Relaxed surfaces of Cs4NiPtAs4 (C2/m)

Miller indices refer to the conventional cell with roughly a = 15.1 Å, b = 7.1 Å, c = 6.2 Å, beta = 90.9°. A slab's termination, or an adsorbate's site, needn't be the most stable one. Unless it was free, the lattice is the bulk crystal's, which may come from another functional.

A (100) slab with CO added as an adsorbate (8 As, 1 C, 8 Cs, 2 Ni, 1 O and 2 Pt atoms), relaxed in r2SCAN with the first 10 atoms held:
22
Lattice="6.2684 0 0 0 7.1131 0 0 0 30.0746" pbc="T T F"
Cs 4.609 0 7.016
As 1.438 1.204 8.632
As 1.438 5.909 8.632
Cs 4.649 3.557 8.787
Pt 3.145 0 10.039
Ni 6.263 0 10.046
Cs 1.629 3.557 11.392
As 4.832 1.206 11.468
As 4.832 5.907 11.468
Cs 1.66 0 13.157
Cs 4.824 3.568 14.429
Cs 4.734 0.023 15.907
As 1.618 2.332 16.128
As 1.625 4.74 16.114
Pt 3.371 3.539 17.538
Ni 0.233 3.549 17.607
As 4.958 5.08 18.61
As 4.969 2.039 18.661
Cs 1.711 7.088 18.93
C 5.887 3.579 19.525
O 0.418 3.6 20.505
Cs 3.126 3.581 21.223

A (100) slab with CO added as an adsorbate (8 As, 1 C, 8 Cs, 2 Ni, 1 O and 2 Pt atoms), relaxed in r2SCAN with the first 10 atoms held:
22
Lattice="6.2684 0 0 0 7.1131 0 0 0 30.0746" pbc="T T F"
Cs 4.609 0 7.016
As 1.438 1.204 8.632
As 1.438 5.909 8.632
Cs 4.649 3.557 8.787
Pt 3.145 0 10.039
Ni 6.263 0 10.046
Cs 1.629 3.557 11.392
As 4.832 1.206 11.468
As 4.832 5.907 11.468
Cs 1.66 0 13.157
Cs 4.763 3.54 14.417
As 1.591 2.373 16.102
As 1.601 4.791 16.107
Cs 4.79 7.077 16.173
Ni 0.174 3.601 17.52
Pt 3.268 3.578 17.542
As 5.002 2.336 18.849
Cs 1.783 0.019 18.858
As 4.984 4.741 18.963
Cs 1.778 3.56 20.71
C 5.207 2.006 21.751
O 4.162 1.769 22.167

A (100) slab with CO added as an adsorbate (8 As, 1 C, 8 Cs, 2 Ni, 1 O and 2 Pt atoms), relaxed in r2SCAN with the first 10 atoms held:
22
Lattice="6.2684 0 0 0 7.1131 0 0 0 30.0746" pbc="T T F"
Cs 4.609 0 7.016
As 1.438 1.204 8.632
As 1.438 5.909 8.632
Cs 4.649 3.557 8.787
Pt 3.145 0 10.039
Ni 6.263 0 10.046
Cs 1.629 3.557 11.392
As 4.832 1.206 11.468
As 4.832 5.907 11.468
Cs 1.66 0 13.157
Cs 4.763 3.567 14.412
As 1.589 2.338 16.106
As 1.582 4.755 16.106
Cs 4.797 0.019 16.18
Ni 0.168 3.53 17.535
Pt 3.27 3.55 17.528
Cs 1.806 7.112 18.844
As 4.972 4.769 18.892
As 4.972 2.359 18.952
Cs 1.821 3.597 20.634
C 4.059 6.294 21.458
O 4.953 6.429 22.154

A (100) slab (8 As, 8 Cs, 2 Ni and 2 Pt atoms), relaxed in r2SCAN with the first 10 atoms held:
20
Lattice="6.2684 0 0 0 7.1131 0 0 0 30.0746" pbc="T T F"
Cs 4.609 0 7.016
As 1.438 1.204 8.632
As 1.438 5.909 8.632
Cs 4.649 3.557 8.787
Pt 3.145 0 10.039
Ni 6.263 0 10.046
Cs 1.629 3.557 11.392
As 4.832 1.206 11.468
As 4.832 5.907 11.468
Cs 1.66 0 13.157
Cs 4.758 3.557 14.417
As 1.585 2.35 16.108
As 1.584 4.764 16.108
Cs 4.789 0 16.181
Ni 0.153 3.557 17.527
Pt 3.271 3.557 17.536
Cs 1.77 0 18.791
As 4.978 2.352 18.941
As 4.978 4.762 18.941
Cs 1.804 3.557 20.559
